Relaxed structures: R-3m RbYS2(0001) on Pnma PbBi2S4(100)

4 cells of RbYS2(0001) on 1 of PbBi2S4(100), with [11-20] along [010]; the film is strained by +3.6% and +0.9% in the plane and −1.5% along its normal. The learned potential PET-MAD placed the film on the substrate, for up to three pairs of terminations. DFT then relaxed up to 6 Å on each side of the interface, with the rest of the substrate held and the rest of the film rigid, and the same atoms of each slab alone.

The interface (16 Bi, 8 Pb, 12 Rb, 56 S and 12 Y atoms), relaxed in r2SCAN+rVV10:
104
Lattice="4.0817 0 0 0 14.526 0 0 0 60.48" pbc="T T F"
S 1.024 4.572 6.722
Pb 3.06 2.688 6.786
S 1.024 0.263 7.938
Bi 3.05 5.909 8.54
S 3.062 8.697 8.819
Bi 3.059 13.088 8.878
S 3.067 3.2 9.477
S 1.023 11.533 9.948
S 1.02 6.029 10.317
Bi 1.028 1.643 10.371
Bi 1.023 8.86 10.595
S 3.067 14.248 11.241
S 3.061 10.169 12.512
Pb 1.02 12.313 12.626
Pb 3.061 5.05 12.678
S 1.02 2.906 12.792
S 1.02 7.084 13.656
Bi 3.061 1.416 14.39
Bi 3.061 8.843 14.799
S 3.061 13.199 14.964
S 3.061 4.165 15.385
S 1.02 10.361 15.796
S 1.02 1.327 16.217
Bi 1.02 5.683 16.382
Bi 1.02 13.11 16.791
S 3.061 7.442 17.525
S 3.061 11.62 18.389
Pb 1.02 9.476 18.503
Pb 3.061 2.213 18.555
S 1.02 4.357 18.669
S 1.02 0.179 19.532
Bi 3.061 5.847 20.266
Bi 3.061 12.946 20.675
S 3.061 8.591 20.84
S 3.061 3.098 21.262
S 1.02 11.428 21.672
S 1.02 5.936 22.094
Bi 1.02 1.58 22.258
Bi 1.02 8.679 22.668
S 3.061 14.347 23.401
S 3.061 10.169 24.265
Pb 3.061 5.05 24.431
Pb 1.02 12.313 24.379
S 1.02 2.906 24.545
S 1.021 7.035 25.825
Bi 3.062 1.545 26.277
S 3.064 13.15 26.639
Bi 3.062 9.041 26.905
S 3.062 4.141 27.044
S 1.021 1.366 28.093
Bi 1.021 5.721 28.068
S 1.021 10.301 28.169
Bi 1.021 13.146 28.373
S 3.062 7.301 29.079
S 3.068 13.37 30.607
Rb 1.029 1.463 31.501
Rb 1.024 8.265 31.458
Pb 1.027 11.876 31.761
S 3.069 9.841 33.783
S 3.07 2.47 33.872
S 1.029 6.148 33.873
S 1.028 13.415 33.912
Y 1.029 3.769 35.218
Y 3.069 7.308 35.248
Y 3.07 0.155 35.329
Y 1.028 10.937 35.358
S 1.029 1.3 36.744
S 3.07 4.937 36.725
S 1.028 8.576 36.727
S 3.069 12.201 36.744
Rb 3.07 2.54 39.04
Rb 1.029 6.172 39.04
Rb 3.07 9.803 39.04
Rb 1.029 13.435 39.04
S 3.069 0.117 41.352
S 1.028 3.749 41.352
S 3.069 7.38 41.352
S 1.028 11.012 41.352
Y 1.029 1.329 42.794
Y 3.07 4.961 42.794
Y 1.029 8.592 42.794
Y 3.07 12.224 42.794
S 3.07 2.544 44.236
S 1.029 6.175 44.236
S 3.07 9.807 44.236
S 1.029 13.438 44.236
Rb 3.07 0.119 46.546
Rb 1.029 3.751 46.546
Rb 3.07 7.382 46.546
Rb 1.029 11.014 46.546
S 1.026 1.327 48.836
S 3.067 5 48.839
S 1.026 8.589 48.836
S 3.067 12.263 48.839
Y 3.066 2.592 50.253
Y 1.025 6.173 50.319
Y 3.066 9.855 50.253
Y 1.025 13.436 50.319
S 3.068 0.172 51.735
S 1.028 3.767 51.698
S 3.068 7.435 51.735
S 1.028 11.03 51.698
Rb 1.027 1.422 53.746
Rb 1.027 8.685 53.746

The strained slab of R-3m RbYS2(0001) alone (12 Rb, 24 S and 12 Y atoms), relaxed in r2SCAN+rVV10:
48
Lattice="4.0817 0 0 0 14.526 0 0 0 35.84" pbc="T T F"
Rb 1.03 1.206 7.003
Rb 1.03 8.47 7.003
S 3.071 2.457 8.961
S 1.03 6.122 9
S 3.071 9.72 8.961
S 1.03 13.384 9.001
Y 1.031 3.725 10.384
Y 1.031 10.988 10.384
Y 3.071 0.035 10.454
Y 3.071 7.298 10.453
S 1.03 1.302 11.86
S 3.071 4.892 11.855
S 1.031 8.565 11.861
S 3.071 12.155 11.855
Rb 3.071 2.517 14.168
Rb 1.03 6.148 14.168
Rb 3.071 9.78 14.168
Rb 1.03 13.411 14.168
S 3.07 0.094 16.479
S 1.029 3.725 16.479
S 3.07 7.357 16.479
S 1.029 10.988 16.479
Y 1.03 1.306 17.921
Y 3.071 4.937 17.921
Y 1.03 8.569 17.921
Y 3.071 12.2 17.921
S 3.071 2.52 19.363
S 1.03 6.152 19.363
S 3.071 9.783 19.363
S 1.03 13.415 19.363
Rb 3.071 0.095 21.673
Rb 1.03 3.727 21.673
Rb 3.071 7.359 21.673
Rb 1.03 10.99 21.673
S 1.028 1.303 23.963
S 3.069 4.976 23.966
S 1.028 8.566 23.963
S 3.069 12.239 23.966
Y 3.067 2.568 25.38
Y 1.027 6.15 25.446
Y 3.067 9.832 25.38
Y 1.027 13.413 25.446
S 1.03 3.744 26.826
S 1.03 11.007 26.826
S 3.069 0.149 26.863
S 3.069 7.412 26.863
Rb 1.029 1.399 28.874
Rb 1.029 8.662 28.874

The interface (16 Bi, 8 Pb, 12 Rb, 56 S and 12 Y atoms), relaxed in r2SCAN+rVV10:
104
Lattice="4.0817 0 0 0 14.526 0 0 0 60.48" pbc="T T F"
S 3.057 9.945 7.303
S 1.007 2.711 7.7
Pb 3.105 4.822 7.769
Pb 1.017 11.632 8.075
S 1.011 6.89 8.69
Bi 3.077 1.615 9.398
Bi 3.063 8.67 9.557
S 3.061 13.265 9.848
S 3.063 4.171 10.413
S 1.014 10.339 10.563
S 1.015 1.335 11.28
Bi 1.02 5.76 11.392
Bi 1.015 13.184 11.696
S 3.061 7.442 12.497
S 3.061 11.62 13.361
Pb 3.061 2.213 13.527
Pb 1.02 9.476 13.475
S 1.02 4.357 13.641
S 1.02 0.179 14.505
Bi 3.061 5.847 15.238
Bi 3.061 12.946 15.648
S 3.061 8.591 15.812
S 3.061 3.098 16.234
S 1.02 11.428 16.644
S 1.02 5.936 17.066
Bi 1.02 1.58 17.23
Bi 1.02 8.679 17.64
S 3.061 14.347 18.373
S 3.061 10.169 19.237
Pb 3.061 5.05 19.403
Pb 1.02 12.313 19.351
S 1.02 2.906 19.517
S 1.02 7.084 20.381
Bi 3.061 1.416 21.114
Bi 3.061 8.843 21.524
S 3.061 13.199 21.689
S 3.061 4.165 22.11
S 1.02 10.361 22.52
S 1.02 1.327 22.942
Bi 1.02 5.683 23.107
Bi 1.02 13.11 23.516
S 3.061 7.442 24.25
S 3.06 11.58 24.953
Pb 3.057 2.314 25.198
Pb 1.02 9.489 25.199
S 1.016 4.482 25.446
S 1.016 0.402 26.377
Bi 3.053 5.67 27.253
Bi 3.057 12.784 27.368
S 3.056 3.121 27.813
S 1.015 11.259 28.13
Bi 1.016 1.346 28.821
S 1.013 5.571 29.077
S 3.053 8.509 29.09
S 3.057 14.389 29.715
Bi 1.012 7.741 30.634
Rb 3.047 11.411 30.868
Rb 3.05 3.935 31
S 3.046 8.945 32.949
S 1.005 5.459 32.97
S 3.045 1.74 33.143
S 1.005 12.59 33.087
Y 3.045 13.854 34.426
Y 1.004 2.885 34.528
Y 3.046 6.605 34.473
Y 1.004 10.239 34.478
S 1.004 0.521 35.944
S 3.045 4.22 35.907
S 1.005 7.818 35.895
S 3.045 11.393 35.911
Rb 3.045 1.776 38.224
Rb 1.004 5.407 38.224
Rb 3.045 9.039 38.224
Rb 1.004 12.67 38.224
S 1.003 2.985 40.536
S 3.044 6.616 40.536
S 1.003 10.248 40.536
S 3.044 13.879 40.536
Y 1.004 0.565 41.978
Y 3.045 4.196 41.978
Y 1.004 7.828 41.978
Y 3.045 11.459 41.978
S 3.045 1.779 43.42
S 1.004 5.411 43.42
S 3.045 9.043 43.42
S 1.004 12.674 43.42
Rb 1.004 2.986 45.73
Rb 3.045 6.618 45.73
Rb 1.004 10.249 45.73
Rb 3.045 13.881 45.73
S 1.002 0.604 48.023
S 3.042 4.194 48.02
S 1.002 7.867 48.023
S 3.042 11.457 48.02
Y 1 5.459 49.437
Y 1 12.722 49.437
Y 3.042 1.778 49.503
Y 3.042 9.041 49.503
S 1.003 3.04 50.919
S 3.045 6.635 50.882
S 1.003 10.303 50.919
S 3.045 13.897 50.882
Rb 3.044 4.29 52.93
Rb 3.044 11.553 52.93

The interface (16 Bi, 8 Pb, 12 Rb, 56 S and 12 Y atoms), relaxed in r2SCAN+rVV10:
104
Lattice="4.0817 0 0 0 14.526 0 0 0 60.48" pbc="T T F"
S 1.018 0.078 7.057
Bi 3.055 5.809 7.798
Bi 3.056 13.04 7.942
S 3.061 8.533 8.066
S 3.061 3.069 8.18
S 1.021 11.366 9.066
Bi 1.02 1.684 9.24
S 1.016 5.821 9.41
Bi 1.023 8.879 9.846
S 3.06 14.204 10.284
S 3.06 10.175 11.641
Pb 1.023 12.296 11.632
S 1.018 2.831 11.894
Pb 3.072 4.955 11.89
S 1.02 7.084 12.78
Bi 3.061 1.416 13.513
Bi 3.061 8.843 13.923
S 3.061 13.199 14.088
S 3.061 4.165 14.509
S 1.02 10.361 14.919
S 1.02 1.327 15.341
Bi 1.02 5.683 15.506
Bi 1.02 13.11 15.915
S 3.061 7.442 16.649
S 3.061 11.62 17.512
Pb 1.02 9.476 17.627
Pb 3.061 2.213 17.678
S 1.02 4.357 17.793
S 1.02 0.179 18.656
Bi 3.061 5.847 19.39
Bi 3.061 12.946 19.799
S 3.061 8.591 19.964
S 3.061 3.098 20.386
S 1.02 11.428 20.796
S 1.02 5.936 21.217
Bi 1.02 1.58 21.382
Bi 1.02 8.679 21.792
S 3.061 14.347 22.525
S 3.061 10.169 23.389
Pb 1.02 12.313 23.503
Pb 3.061 5.05 23.555
S 1.02 2.906 23.669
S 1.02 7.084 24.532
Bi 3.062 1.412 25.343
Bi 3.062 8.876 25.722
S 3.063 13.051 25.826
S 3.062 4.016 26.361
S 1.021 10.145 26.948
S 1.021 1.138 27.194
Bi 1.021 5.888 27.296
Bi 1.021 12.691 27.559
S 3.062 7.431 28.172
Pb 3.062 2.919 28.836
S 1.022 4.566 29.63
S 3.065 11.886 29.652
Rb 3.071 0.065 31.173
Rb 3.066 6.645 31.226
Pb 1.024 10.813 31.222
S 1.027 12.854 33.203
S 3.068 9.332 33.347
S 3.068 2.112 33.495
S 1.027 5.719 33.537
Y 3.068 11.703 34.792
Y 1.027 0.959 34.867
Y 3.068 4.492 34.86
Y 1.027 8.095 34.858
S 1.027 10.555 36.244
S 3.068 14.105 36.203
S 1.027 3.255 36.347
S 3.068 6.946 36.326
Rb 3.068 2.035 38.597
Rb 1.027 5.667 38.597
Rb 3.068 9.298 38.597
Rb 1.027 12.93 38.597
S 1.026 0.826 40.908
S 3.067 4.458 40.908
S 1.026 8.089 40.908
S 3.067 11.721 40.908
Y 1.027 3.246 42.35
Y 3.068 6.878 42.35
Y 1.027 10.509 42.35
Y 3.068 14.141 42.35
S 3.068 2.031 43.792
S 1.028 5.663 43.792
S 3.068 9.294 43.792
S 1.028 12.926 43.792
Rb 1.027 0.825 46.102
Rb 3.068 4.456 46.102
Rb 1.027 8.088 46.102
Rb 3.068 11.719 46.102
S 1.025 3.207 48.395
S 3.066 6.88 48.392
S 1.025 10.47 48.395
S 3.066 14.143 48.392
Y 1.023 5.615 49.809
Y 1.023 12.878 49.809
Y 3.065 2.033 49.875
Y 3.065 9.296 49.875
S 1.026 0.771 51.292
S 3.068 4.439 51.255
S 1.026 8.034 51.292
S 3.068 11.703 51.255
Rb 3.067 6.784 53.303
Rb 3.067 14.047 53.303
